Relaxed surfaces of AuScO2 (P63/mmc)

Miller indices refer to the conventional cell with roughly a = 3.2 Å, c = 12.2 Å. A slab's termination, or an adsorbate's site, needn't be the most stable one. Unless it was free, the lattice is the bulk crystal's, which may come from another functional.

A (10-10) slab (8 Au, 16 O and 8 Sc atoms), relaxed in r2SCAN:
32
Lattice="3.2365 0 0 0 12.1681 0 0 0 25.1772" pbc="T T F"
O 0 7.096 7.529
Au 0 9.126 7.543
O 0 11.157 7.529
Sc 1.618 6.327 8.425
Sc 1.618 11.925 8.425
O 0 1 9.267
Au 0 3.042 9.335
O 0 5.084 9.267
O 1.618 7.073 10.316
Au 1.618 9.126 10.324
O 1.618 11.179 10.316
Sc 0 0.123 11.179
Sc 0 5.961 11.179
O 1.618 1.007 12.164
Au 1.618 3.042 12.161
O 1.618 5.077 12.164
O 0 7.091 13.013
Au 0 9.126 13.016
O 0 11.161 13.013
Sc 1.618 6.207 13.998
Sc 1.618 12.045 13.998
O 0 0.989 14.861
Au 0 3.042 14.853
O 0 5.095 14.861
Au 1.618 9.126 15.843
O 1.618 7.084 15.91
O 1.618 11.168 15.91
Sc 0 0.243 16.752
Sc 0 5.841 16.752
O 1.618 1.011 17.648
Au 1.618 3.042 17.634
O 1.618 5.073 17.648

A (21-30) slab (20 Au, 40 O and 20 Sc atoms), relaxed in r2SCAN:
80
Lattice="8.5629 0 0 0 12.1681 0 0 0 25.1408" pbc="T T F"
O 0.693 7.093 7.49
Au 0.674 9.126 7.517
O 0.693 11.159 7.49
Sc 2.378 6.108 8
Sc 2.378 12.144 8
O 4.053 1.031 8.161
Au 4.071 3.042 8.198
O 4.053 5.053 8.161
O 6.131 7.119 8.615
Au 6.154 9.126 8.63
O 6.131 11.133 8.615
Sc 7.958 6.434 8.922
Sc 7.958 11.818 8.922
O 1.146 0.992 9.218
O 1.146 5.092 9.218
Au 1.167 3.042 9.268
O 3.043 7.078 9.603
Au 3.052 9.126 9.608
O 3.043 11.174 9.603
Sc 4.941 0.109 9.78
Sc 4.941 5.975 9.78
O 6.805 1 10.196
Au 6.802 3.042 10.227
O 6.805 5.084 10.196
O 0.046 7.095 10.719
Au 0.044 9.126 10.73
O 0.046 11.157 10.719
Sc 1.857 0.104 11.03
Sc 1.857 5.98 11.03
O 3.701 1.004 11.348
O 3.701 5.08 11.348
Au 3.701 3.042 11.354
O 5.523 7.068 11.654
Au 5.512 9.126 11.676
O 5.523 11.184 11.654
Sc 7.297 0.07 12.058
Sc 7.297 6.014 12.058
O 0.609 1.005 12.429
Au 0.602 3.042 12.425
O 0.609 5.079 12.429
O 2.449 7.089 12.711
Au 2.457 9.126 12.716
O 2.449 11.163 12.711
Sc 4.324 6.154 13.082
Sc 4.324 12.098 13.082
O 6.098 0.984 13.486
Au 6.109 3.042 13.465
O 6.098 5.1 13.486
O 7.92 7.088 13.793
Au 7.92 9.126 13.787
O 7.92 11.164 13.793
Sc 1.201 6.188 14.11
Sc 1.201 12.064 14.11
O 3.013 1.011 14.422
Au 3.014 3.042 14.41
O 3.013 5.073 14.422
O 4.816 7.084 14.945
Au 4.819 9.126 14.914
O 4.816 11.168 14.945
Sc 6.68 6.193 15.361
Sc 6.68 12.059 15.361
O 0.015 0.994 15.537
Au 0.006 3.042 15.533
O 0.015 5.09 15.537
O 1.913 7.076 15.923
Au 1.891 9.126 15.872
O 1.913 11.176 15.923
Sc 3.663 0.35 16.218
Sc 3.663 5.734 16.218
O 5.49 1.035 16.525
Au 5.467 3.042 16.51
O 5.49 5.049 16.525
Au 7.551 9.126 16.943
O 7.568 7.115 16.979
O 7.568 11.137 16.979
Sc 0.681 0.024 17.14
Sc 0.681 6.06 17.14
Au 2.384 3.042 17.623
O 2.365 1.009 17.651
O 2.365 5.075 17.651

A (20-21) slab (16 Au, 32 O and 16 Sc atoms), relaxed in r2SCAN with the first 27 atoms held:
64
Lattice="3.2365 0 0 1.6182 24.497 0 0 0 27.1981" pbc="T T F"
O 1.618 0.243 11.395
Au 1.618 2.274 11.629
O 1.618 18.589 11.627
Sc 3.236 11.447 11.745
O 1.618 4.304 11.862
Au 1.618 20.62 11.861
O 1.618 22.651 12.094
Sc 3.236 17.491 12.441
O 1.618 12.331 12.787
O 3.236 6.18 13.019
Au 1.618 14.362 13.021
Sc 3.236 23.535 13.137
Au 3.236 8.211 13.253
O 1.618 16.393 13.255
O 3.236 10.242 13.487
Sc 1.618 5.082 13.833
O 1.618 24.419 14.179
Au 3.236 1.953 14.413
O 3.236 18.268 14.411
Sc 1.618 11.126 14.529
O 3.236 3.984 14.647
Au 3.236 20.299 14.645
O 3.236 22.33 14.879
Sc 1.618 17.17 15.225
O 3.236 12.01 15.571
O 1.618 5.859 15.803
Au 3.236 14.041 15.805
O 3.236 7.052 7.499
Au 3.236 9.061 7.729
O 3.236 11.074 7.939
Sc 1.618 6.171 8.302
O 3.236 4.87 8.924
O 3.236 18.936 8.899
Sc 1.618 11.681 8.964
Au 3.236 20.956 9.133
O 3.236 22.988 9.36
Au 3.236 2.786 9.454
Sc 1.618 18.028 9.682
O 3.236 12.698 10.023
O 1.618 6.56 10.326
Au 3.236 14.72 10.274
Sc 1.618 23.65 10.326
O 3.236 16.751 10.418
Au 1.618 8.575 10.536
O 1.618 10.59 10.698
Sc 3.236 5.417 11.011
Au 1.618 7.895 15.99
O 3.236 16.054 15.989
Sc 1.618 23.159 16.007
O 1.618 9.91 16.289
Sc 3.236 4.597 16.586
O 3.236 24.147 16.956
Au 1.618 1.677 17.106
O 1.618 17.882 17.225
O 1.618 3.695 17.344
Sc 3.236 10.985 17.328
Au 1.618 19.928 17.338
O 1.618 21.921 17.595
Sc 3.236 16.608 17.957
O 1.618 11.651 18.305
Au 1.618 13.677 18.518
O 1.618 15.698 18.729
Sc 3.236 23.071 18.821
O 1.618 23.56 19.712

A (20-21) slab (16 Au, 32 O and 16 Sc atoms), relaxed in r2SCAN with the first 27 atoms held:
64
Lattice="3.2365 0 0 1.6182 24.497 0 0 0 27.1981" pbc="T T F"
O 1.618 0.243 11.395
Au 1.618 2.274 11.629
O 1.618 18.589 11.627
Sc 3.236 11.447 11.745
O 1.618 4.304 11.862
Au 1.618 20.62 11.861
O 1.618 22.651 12.094
Sc 3.236 17.491 12.441
O 1.618 12.331 12.787
O 3.236 6.18 13.019
Au 1.618 14.362 13.021
Sc 3.236 23.535 13.137
Au 3.236 8.211 13.253
O 1.618 16.393 13.255
O 3.236 10.242 13.487
Sc 1.618 5.082 13.833
O 1.618 24.419 14.179
Au 3.236 1.953 14.413
O 3.236 18.268 14.411
Sc 1.618 11.126 14.529
O 3.236 3.984 14.647
Au 3.236 20.299 14.645
O 3.236 22.33 14.879
Sc 1.618 17.17 15.225
O 3.236 12.01 15.571
O 1.618 5.859 15.803
Au 3.236 14.041 15.805
O 3.236 7.022 7.513
Au 3.236 9.031 7.737
O 3.236 11.047 7.945
Sc 1.618 6.128 8.313
O 3.236 18.927 8.899
O 3.236 4.839 8.955
Sc 1.618 11.662 8.963
Au 3.236 20.947 9.14
Au 3.236 2.695 9.418
O 3.236 22.974 9.376
Sc 1.618 18.022 9.683
O 3.236 12.692 10.016
O 1.618 6.554 10.325
Au 3.236 14.713 10.275
Sc 1.618 23.673 10.325
O 3.236 16.744 10.423
Au 1.618 8.568 10.537
O 1.618 10.585 10.704
Sc 3.236 5.398 11.006
Au 1.618 7.894 15.992
O 3.236 16.054 15.994
Sc 1.618 23.162 16.002
O 1.618 9.911 16.293
Sc 3.236 4.597 16.583
O 3.236 24.147 16.959
Au 1.618 1.678 17.116
O 1.618 17.884 17.229
O 1.618 3.696 17.347
Sc 3.236 10.979 17.324
Au 1.618 19.93 17.346
O 1.618 21.921 17.595
Sc 3.236 16.614 17.959
O 1.618 11.657 18.301
Au 1.618 13.68 18.52
O 1.618 15.699 18.731
Sc 3.236 23.072 18.821
O 1.618 23.557 19.714
